Relaxed structures from a DFT study of interstitial O at the 90° Shockley partial in Si (Fd-3m)

They can include metastable forms and reference structures, such as a clean host or a free molecule. Learned potentials proposed many of the starting structures, and made any amorphous part.

The defect in the dipole's cell (OSi576), relaxed in r2SCAN:
577
Lattice="18.8433 -18.9121 -0.0004 21.0148 18.9121 -0.0003 0 0 15.3992" pbc="T T T"
Si 23.089 -12.99 0.045
Si 18.683 -12.201 0.042
Si 25.26 -12.156 0.035
Si 11.955 -9.823 0.036
Si 14.189 -9.03 0.002
Si 9.704 -5.789 0.049
O 29.652 2.695 0.025
Si 26.253 9.056 0
Si 28.494 9.853 0.036
Si 15.168 12.175 0.035
Si 21.753 12.212 0.042
Si 17.342 13.004 0.044
Si 21.018 -16.151 0.107
Si 16.59 -15.345 0.099
Si 16.471 -12.985 0.052
Si 7.474 -6.659 0.055
Si 9.694 -3.373 0.07
Si 31.771 -2.859 0.128
Si 5.067 -2.749 0.113
Si 35.403 2.763 0.118
Si 8.649 2.898 0.128
Si 31.089 3.473 0.093
Si 4.349 3.569 0.104
Si 30.787 5.847 0.056
Si 33.004 6.703 0.057
Si 23.969 12.998 0.051
Si 17.244 15.356 0.103
Si 23.871 15.358 0.097
Si 19.421 16.162 0.106
Si 37.954 -0.392 0.199
Si 2.485 0.403 0.2
Si 4.741 -0.393 0.265
Si 35.699 0.403 0.264
Si 31.314 -0.574 0.524
Si 9.089 0.619 0.533
Si 29.033 -0.605 1.4
Si 11.358 0.629 1.423
Si 15.736 -0.395 1.687
Si 17.996 0.396 1.749
Si 24.634 0.391 1.697
Si 26.37 -5.925 1.84
Si 26.426 -3.588 1.799
Si 13.144 -3.473 1.823
Si 19.888 -3.542 1.825
Si 28.641 -2.89 1.776
Si 15.444 -2.741 1.816
Si 22.12 -2.742 1.814
Si 22.382 -0.393 1.755
Si 18.273 2.745 1.812
Si 24.885 2.741 1.838
Si 11.776 2.91 1.782
Si 13.988 3.598 1.799
Si 20.505 3.552 1.825
Si 14.053 5.936 1.839
Si 15.308 -9.826 1.933
Si 21.951 -9.843 1.917
Si 28.522 -9.796 1.861
Si 17.537 -9.048 1.919
Si 24.146 -9.037 1.905
Si 30.739 -6.783 1.856
Si 17.56 -6.687 1.875
Si 24.164 -6.694 1.862
Si 13.084 -5.854 1.88
Si 19.791 -5.9 1.865
Si 27.156 3.476 1.853
Si 20.625 5.911 1.864
Si 27.329 5.855 1.871
Si 16.257 6.707 1.862
Si 22.858 6.701 1.874
Si 9.689 6.8 1.857
Si 16.28 9.052 1.904
Si 22.896 9.064 1.918
Si 11.905 9.812 1.861
Si 25.129 9.846 1.93
Si 18.477 9.856 1.916
Si 17.717 -16.141 2.036
Si 19.909 -15.347 2.025
Si 13.127 -12.995 1.995
Si 19.796 -12.992 1.975
Si 15.347 -12.193 1.975
Si 21.992 -12.197 1.964
Si 10.816 -9.027 1.962
Si 10.826 -6.622 1.962
Si 32.915 -5.971 1.963
Si 6.318 -5.889 1.985
Si 32.855 -3.638 2.035
Si 6.244 -3.516 2.024
Si 34.99 -2.759 2.039
Si 8.464 -2.65 2.031
Si 5.444 2.768 2.039
Si 7.57 3.662 2.041
Si 7.511 5.993 1.967
Si 29.602 6.618 1.96
Si 29.608 9.026 1.961
Si 18.44 12.21 1.963
Si 25.105 12.217 1.97
Si 20.639 13.003 1.973
Si 20.535 15.359 2.023
Si 22.732 16.151 2.03
Si 1.415 -0.4 2.119
Si 39.024 0.41 2.119
Si 32.109 2.691 2.091
Si 34.292 3.552 2.062
Si 34.628 -0.414 2.21
Si 5.807 0.421 2.214
Si 8.086 -0.312 2.393
Si 32.354 0.327 2.384
Si 12.37 -0.304 3.417
Si 28.034 0.313 3.405
Si 25.74 -0.398 3.585
Si 14.662 0.406 3.587
Si 29.647 -3.741 3.726
Si 16.544 -3.539 3.748
Si 23.197 -3.53 3.74
Si 18.803 -2.752 3.746
Si 25.419 -2.741 3.715
Si 12.021 -2.646 3.74
Si 19.065 -0.401 3.683
Si 21.316 0.406 3.686
Si 28.392 2.653 3.713
Si 14.991 2.75 3.716
Si 17.212 3.542 3.741
Si 10.774 3.759 3.732
Si 18.647 -9.837 3.849
Si 25.229 -9.824 3.835
Si 20.86 -9.045 3.837
Si 27.425 -9.048 3.789
Si 14.197 -6.666 3.81
Si 20.886 -6.688 3.794
Si 27.426 -6.729 3.769
Si 29.644 -6.047 3.768
Si 16.451 -5.901 3.795
Si 23.099 -5.886 3.783
Si 21.572 2.759 3.756
Si 23.822 3.548 3.769
Si 17.321 5.899 3.783
Si 23.965 5.91 3.794
Si 10.781 6.064 3.77
Si 12.999 6.743 3.768
Si 19.535 6.702 3.794
Si 26.226 6.674 3.805
Si 13.002 9.063 3.788
Si 19.569 9.06 3.836
Si 15.197 9.841 3.833
Si 21.785 9.852 3.848
Si 16.475 -12.982 3.907
Si 23.089 -12.991 3.896
Si 18.687 -12.196 3.895
Si 25.26 -12.157 3.886
Si 11.934 -9.846 3.886
Si 14.173 -9.045 3.852
Si 7.474 -6.658 3.904
Si 9.704 -5.789 3.899
Si 9.693 -3.373 3.92
Si 30.742 3.386 3.904
Si 30.728 5.798 3.898
Si 32.96 6.668 3.906
Si 26.254 9.055 3.851
Si 28.495 9.855 3.885
Si 15.167 12.176 3.883
Si 21.753 12.212 3.892
Si 17.342 13.004 3.895
Si 23.969 12.997 3.901
Si 23.87 15.357 3.947
Si 21.019 -16.152 3.959
Si 16.602 -15.34 3.964
Si 31.773 -2.877 3.973
Si 5.067 -2.75 3.963
Si 37.952 -0.394 4.049
Si 35.421 2.765 3.992
Si 8.649 2.897 3.977
Si 4.349 3.568 3.955
Si 17.243 15.356 3.955
Si 19.421 16.161 3.957
Si 4.741 -0.394 4.115
Si 2.485 0.402 4.051
Si 35.696 0.402 4.113
Si 31.335 -0.596 4.377
Si 9.089 0.619 4.383
Si 29.059 -0.611 5.261
Si 11.357 0.629 5.272
Si 15.734 -0.396 5.538
Si 24.669 0.405 5.536
Si 26.432 -3.583 5.647
Si 28.647 -2.894 5.627
Si 22.406 -0.386 5.598
Si 17.993 0.396 5.601
Si 11.773 2.91 5.631
Si 13.985 3.599 5.648
Si 28.523 -9.796 5.711
Si 30.738 -6.783 5.705
Si 17.559 -6.69 5.724
Si 24.167 -6.691 5.712
Si 13.083 -5.854 5.73
Si 19.792 -5.899 5.714
Si 26.372 -5.921 5.688
Si 13.144 -3.474 5.673
Si 19.896 -3.54 5.672
Si 15.442 -2.741 5.667
Si 22.132 -2.735 5.661
Si 18.268 2.746 5.667
Si 24.97 2.75 5.662
Si 27.28 3.48 5.66
Si 20.5 3.553 5.683
Si 14.052 5.937 5.689
Si 20.626 5.911 5.715
Si 27.341 5.86 5.725
Si 16.256 6.709 5.712
Si 22.862 6.701 5.725
Si 9.689 6.8 5.707
Si 11.905 9.813 5.711
Si 13.1 -13.015 5.837
Si 19.798 -12.991 5.826
Si 15.327 -12.207 5.822
Si 21.994 -12.195 5.815
Si 15.299 -9.836 5.782
Si 21.953 -9.841 5.767
Si 17.53 -9.053 5.768
Si 10.816 -9.026 5.812
Si 24.148 -9.035 5.755
Si 10.826 -6.621 5.812
Si 32.915 -5.974 5.814
Si 6.318 -5.889 5.835
Si 7.512 5.993 5.816
Si 29.601 6.627 5.811
Si 29.611 9.032 5.811
Si 16.279 9.053 5.754
Si 22.897 9.064 5.768
Si 25.13 9.845 5.781
Si 18.476 9.857 5.766
Si 18.44 12.211 5.814
Si 25.106 12.217 5.82
Si 20.638 13.004 5.823
Si 17.723 -16.14 5.893
Si 19.914 -15.346 5.88
Si 32.853 -3.642 5.887
Si 6.244 -3.516 5.874
Si 34.985 -2.755 5.888
Si 8.464 -2.65 5.881
Si 31.961 2.662 5.878
Si 5.448 2.768 5.888
Si 34.19 3.525 5.874
Si 7.573 3.662 5.89
Si 20.534 15.359 5.874
Si 22.732 16.151 5.881
Si 1.414 -0.401 5.969
Si 39.022 0.409 5.969
Si 34.622 -0.407 6.062
Si 5.808 0.42 6.064
Si 8.087 -0.312 6.243
Si 32.339 0.325 6.242
Si 12.367 -0.305 7.267
Si 28.045 0.316 7.261
Si 25.749 -0.394 7.435
Si 14.658 0.407 7.436
Si 19.074 -0.399 7.528
Si 21.329 0.409 7.528
Si 27.426 -9.047 7.638
Si 20.886 -6.688 7.643
Si 27.427 -6.727 7.617
Si 29.645 -6.048 7.618
Si 16.451 -5.901 7.643
Si 23.1 -5.885 7.631
Si 29.649 -3.743 7.579
Si 16.547 -3.538 7.596
Si 23.2 -3.528 7.588
Si 18.808 -2.75 7.593
Si 25.423 -2.738 7.564
Si 12.02 -2.647 7.59
Si 28.399 2.657 7.586
Si 14.985 2.75 7.566
Si 21.604 2.76 7.593
Si 17.202 3.544 7.59
Si 23.87 3.547 7.596
Si 10.774 3.758 7.583
Si 17.32 5.9 7.632
Si 23.971 5.91 7.643
Si 10.781 6.063 7.62
Si 12.999 6.742 7.618
Si 19.535 6.704 7.643
Si 13.002 9.063 7.637
Si 23.092 -12.99 7.745
Si 18.679 -12.2 7.742
Si 25.263 -12.156 7.735
Si 11.933 -9.849 7.736
Si 18.643 -9.84 7.697
Si 25.23 -9.822 7.684
Si 14.171 -9.047 7.702
Si 20.857 -9.046 7.686
Si 14.197 -6.667 7.659
Si 9.704 -5.789 7.749
Si 30.722 5.796 7.75
Si 26.228 6.672 7.657
Si 19.569 9.062 7.686
Si 26.256 9.054 7.7
Si 15.197 9.841 7.684
Si 21.784 9.852 7.697
Si 28.496 9.855 7.735
Si 15.166 12.176 7.735
Si 21.753 12.212 7.742
Si 17.34 13.006 7.745
Si 21.03 -16.152 7.806
Si 16.565 -15.347 7.798
Si 16.465 -12.988 7.752
Si 7.474 -6.658 7.755
Si 9.693 -3.373 7.769
Si 31.774 -2.88 7.828
Si 5.068 -2.75 7.812
Si 35.364 2.76 7.814
Si 8.649 2.897 7.828
Si 30.733 3.381 7.772
Si 4.357 3.57 7.803
Si 32.955 6.664 7.755
Si 23.969 12.998 7.751
Si 17.239 15.358 7.804
Si 23.871 15.357 7.797
Si 19.417 16.163 7.807
Si 37.947 -0.391 7.899
Si 2.487 0.402 7.899
Si 4.743 -0.395 7.965
Si 35.687 0.404 7.966
Si 31.333 -0.602 8.235
Si 9.089 0.619 8.233
Si 29.058 -0.616 9.117
Si 11.357 0.629 9.123
Si 15.734 -0.396 9.384
Si 22.405 -0.386 9.445
Si 17.993 0.396 9.443
Si 24.668 0.405 9.384
Si 26.371 -5.923 9.538
Si 26.43 -3.584 9.497
Si 13.144 -3.474 9.521
Si 19.896 -3.54 9.521
Si 28.645 -2.898 9.479
Si 15.442 -2.741 9.514
Si 22.132 -2.735 9.509
Si 18.27 2.746 9.505
Si 24.97 2.749 9.517
Si 11.773 2.91 9.483
Si 27.28 3.479 9.527
Si 13.985 3.599 9.499
Si 20.503 3.553 9.512
Si 14.052 5.937 9.539
Si 15.299 -9.837 9.63
Si 21.953 -9.842 9.615
Si 28.523 -9.797 9.56
Si 17.53 -9.053 9.617
Si 24.147 -9.035 9.603
Si 30.739 -6.785 9.555
Si 17.559 -6.69 9.573
Si 24.166 -6.692 9.561
Si 13.083 -5.854 9.579
Si 19.792 -5.899 9.562
Si 20.628 5.911 9.562
Si 27.342 5.86 9.58
Si 16.256 6.709 9.562
Si 22.863 6.701 9.572
Si 9.689 6.799 9.557
Si 16.279 9.053 9.604
Si 22.897 9.064 9.616
Si 11.906 9.811 9.56
Si 25.13 9.846 9.629
Si 18.475 9.858 9.616
Si 17.723 -16.141 9.718
Si 19.915 -15.346 9.716
Si 13.1 -13.015 9.685
Si 19.798 -12.991 9.671
Si 15.327 -12.207 9.67
Si 21.993 -12.196 9.662
Si 10.816 -9.026 9.662
Si 10.826 -6.622 9.662
Si 32.915 -5.974 9.667
Si 6.318 -5.889 9.685
Si 32.851 -3.641 9.744
Si 6.245 -3.516 9.724
Si 34.984 -2.754 9.741
Si 8.464 -2.65 9.731
Si 31.961 2.662 9.741
Si 5.447 2.768 9.74
Si 34.19 3.525 9.727
Si 7.573 3.661 9.741
Si 7.512 5.993 9.666
Si 29.601 6.627 9.664
Si 29.612 9.032 9.662
Si 18.439 12.212 9.663
Si 25.106 12.217 9.669
Si 20.638 13.004 9.672
Si 20.534 15.36 9.722
Si 22.732 16.151 9.729
Si 1.415 -0.401 9.816
Si 39.023 0.41 9.815
Si 34.618 -0.407 9.917
Si 5.808 0.42 9.913
Si 8.087 -0.312 10.093
Si 32.333 0.324 10.1
Si 12.37 -0.304 11.117
Si 28.036 0.31 11.113
Si 25.739 -0.399 11.285
Si 14.662 0.407 11.285
Si 29.648 -3.747 11.43
Si 16.545 -3.539 11.444
Si 23.196 -3.531 11.437
Si 18.804 -2.751 11.439
Si 25.419 -2.743 11.413
Si 12.021 -2.646 11.439
Si 19.065 -0.4 11.373
Si 21.315 0.407 11.369
Si 14.992 2.75 11.414
Si 21.577 2.759 11.431
Si 17.212 3.542 11.436
Si 23.829 3.547 11.427
Si 10.774 3.759 11.434
Si 18.646 -9.838 11.546
Si 25.229 -9.824 11.533
Si 20.859 -9.046 11.534
Si 27.425 -9.049 11.487
Si 14.197 -6.666 11.507
Si 20.885 -6.688 11.492
Si 27.427 -6.729 11.466
Si 29.646 -6.052 11.468
Si 16.451 -5.901 11.492
Si 23.099 -5.886 11.48
Si 28.397 2.648 11.453
Si 17.321 5.899 11.48
Si 23.968 5.91 11.493
Si 10.781 6.064 11.471
Si 12.999 6.743 11.469
Si 19.535 6.702 11.491
Si 26.229 6.676 11.509
Si 13.002 9.063 11.489
Si 19.569 9.06 11.535
Si 26.255 9.056 11.55
Si 15.197 9.841 11.535
Si 21.785 9.852 11.546
Si 16.601 -15.342 11.632
Si 16.474 -12.983 11.597
Si 23.089 -12.991 11.594
Si 18.686 -12.197 11.589
Si 25.26 -12.157 11.584
Si 11.935 -9.847 11.586
Si 14.174 -9.046 11.551
Si 7.475 -6.658 11.605
Si 9.705 -5.789 11.599
Si 9.694 -3.373 11.619
Si 35.42 2.762 11.635
Si 30.743 3.388 11.641
Si 30.729 5.799 11.601
Si 32.961 6.667 11.605
Si 28.496 9.854 11.587
Si 15.167 12.176 11.586
Si 21.753 12.212 11.591
Si 17.341 13.005 11.595
Si 23.969 12.998 11.6
Si 23.871 15.357 11.646
Si 21.019 -16.152 11.654
Si 31.769 -2.873 11.683
Si 5.067 -2.75 11.662
Si 37.953 -0.393 11.747
Si 2.486 0.402 11.748
Si 8.649 2.897 11.679
Si 4.349 3.568 11.652
Si 17.242 15.358 11.654
Si 19.42 16.162 11.656
Si 4.741 -0.394 11.814
Si 35.699 0.404 11.812
Si 31.32 -0.593 12.098
Si 9.09 0.619 12.083
Si 29.029 -0.625 12.974
Si 11.358 0.629 12.973
Si 15.736 -0.395 13.235
Si 24.635 0.392 13.225
Si 26.422 -3.593 13.347
Si 28.639 -2.909 13.328
Si 22.382 -0.391 13.288
Si 17.996 0.396 13.295
Si 24.899 2.742 13.345
Si 11.776 2.91 13.332
Si 27.175 3.481 13.328
Si 13.988 3.598 13.348
Si 28.522 -9.795 13.411
Si 30.739 -6.783 13.407
Si 17.56 -6.687 13.422
Si 24.162 -6.696 13.41
Si 13.084 -5.853 13.428
Si 19.791 -5.9 13.411
Si 26.369 -5.929 13.386
Si 13.145 -3.473 13.371
Si 19.889 -3.542 13.369
Si 15.444 -2.741 13.364
Si 22.121 -2.741 13.356
Si 18.272 2.746 13.358
Si 20.505 3.552 13.368
Si 14.053 5.936 13.388
Si 20.625 5.911 13.411
Si 27.336 5.858 13.433
Si 16.258 6.707 13.411
Si 22.858 6.701 13.421
Si 9.689 6.8 13.407
Si 11.905 9.813 13.411
Si 13.124 -13.001 13.53
Si 19.796 -12.992 13.522
Si 15.344 -12.196 13.517
Si 21.991 -12.197 13.512
Si 15.307 -9.828 13.479
Si 21.95 -9.844 13.465
Si 10.817 -9.027 13.512
Si 17.536 -9.049 13.466
Si 24.146 -9.038 13.453
Si 10.826 -6.622 13.512
Si 32.915 -5.97 13.516
Si 6.318 -5.889 13.535
Si 32.106 2.685 13.539
Si 34.291 3.543 13.546
Si 7.511 5.994 13.516
Si 29.609 6.618 13.518
Si 29.611 9.026 13.513
Si 16.28 9.051 13.454
Si 22.896 9.064 13.466
Si 25.129 9.847 13.479
Si 18.477 9.856 13.465
Si 18.441 12.21 13.512
Si 25.105 12.218 13.519
Si 20.639 13.004 13.522
Si 17.716 -16.141 13.576
Si 19.909 -15.348 13.571
Si 32.854 -3.637 13.593
Si 6.244 -3.516 13.574
Si 34.988 -2.754 13.589
Si 8.464 -2.65 13.581
Si 5.444 2.768 13.589
Si 7.57 3.662 13.59
Si 20.535 15.359 13.572
Si 22.733 16.151 13.579
Si 1.416 -0.4 13.667
Si 39.024 0.41 13.666
Si 34.628 -0.407 13.762
Si 5.807 0.421 13.763
Si 8.087 -0.312 13.942
Si 32.355 0.34 13.941
Si 12.37 -0.305 14.967
Si 27.884 0.2 14.956
Si 25.637 -0.473 15.138
Si 14.662 0.406 15.136
Si 19.07 -0.398 15.228
Si 21.322 0.408 15.228
Si 27.425 -9.046 15.338
Si 20.873 -6.7 15.343
Si 27.427 -6.726 15.318
Si 29.646 -6.046 15.319
Si 16.457 -5.894 15.343
Si 23.084 -5.908 15.331
Si 29.651 -3.74 15.281
Si 23.162 -3.561 15.289
Si 16.548 -3.534 15.296
Si 25.374 -2.796 15.266
Si 18.807 -2.749 15.292
Si 12.021 -2.647 15.289
Si 28.033 2.521 15.279
Si 14.992 2.75 15.265
Si 21.582 2.76 15.291
Si 17.212 3.541 15.288
Si 23.836 3.549 15.294
Si 10.774 3.758 15.282
Si 17.321 5.898 15.331
Si 23.961 5.911 15.342
Si 10.781 6.064 15.32
Si 12.999 6.742 15.318
Si 19.535 6.701 15.342
Si 13.002 9.063 15.338
Si 18.642 -9.842 15.397
Si 25.229 -9.822 15.384
Si 20.854 -9.054 15.385
Si 14.205 -6.655 15.358
Si 26.217 6.676 15.355
Si 19.569 9.06 15.385
Si 15.198 9.84 15.384
Si 21.785 9.852 15.397
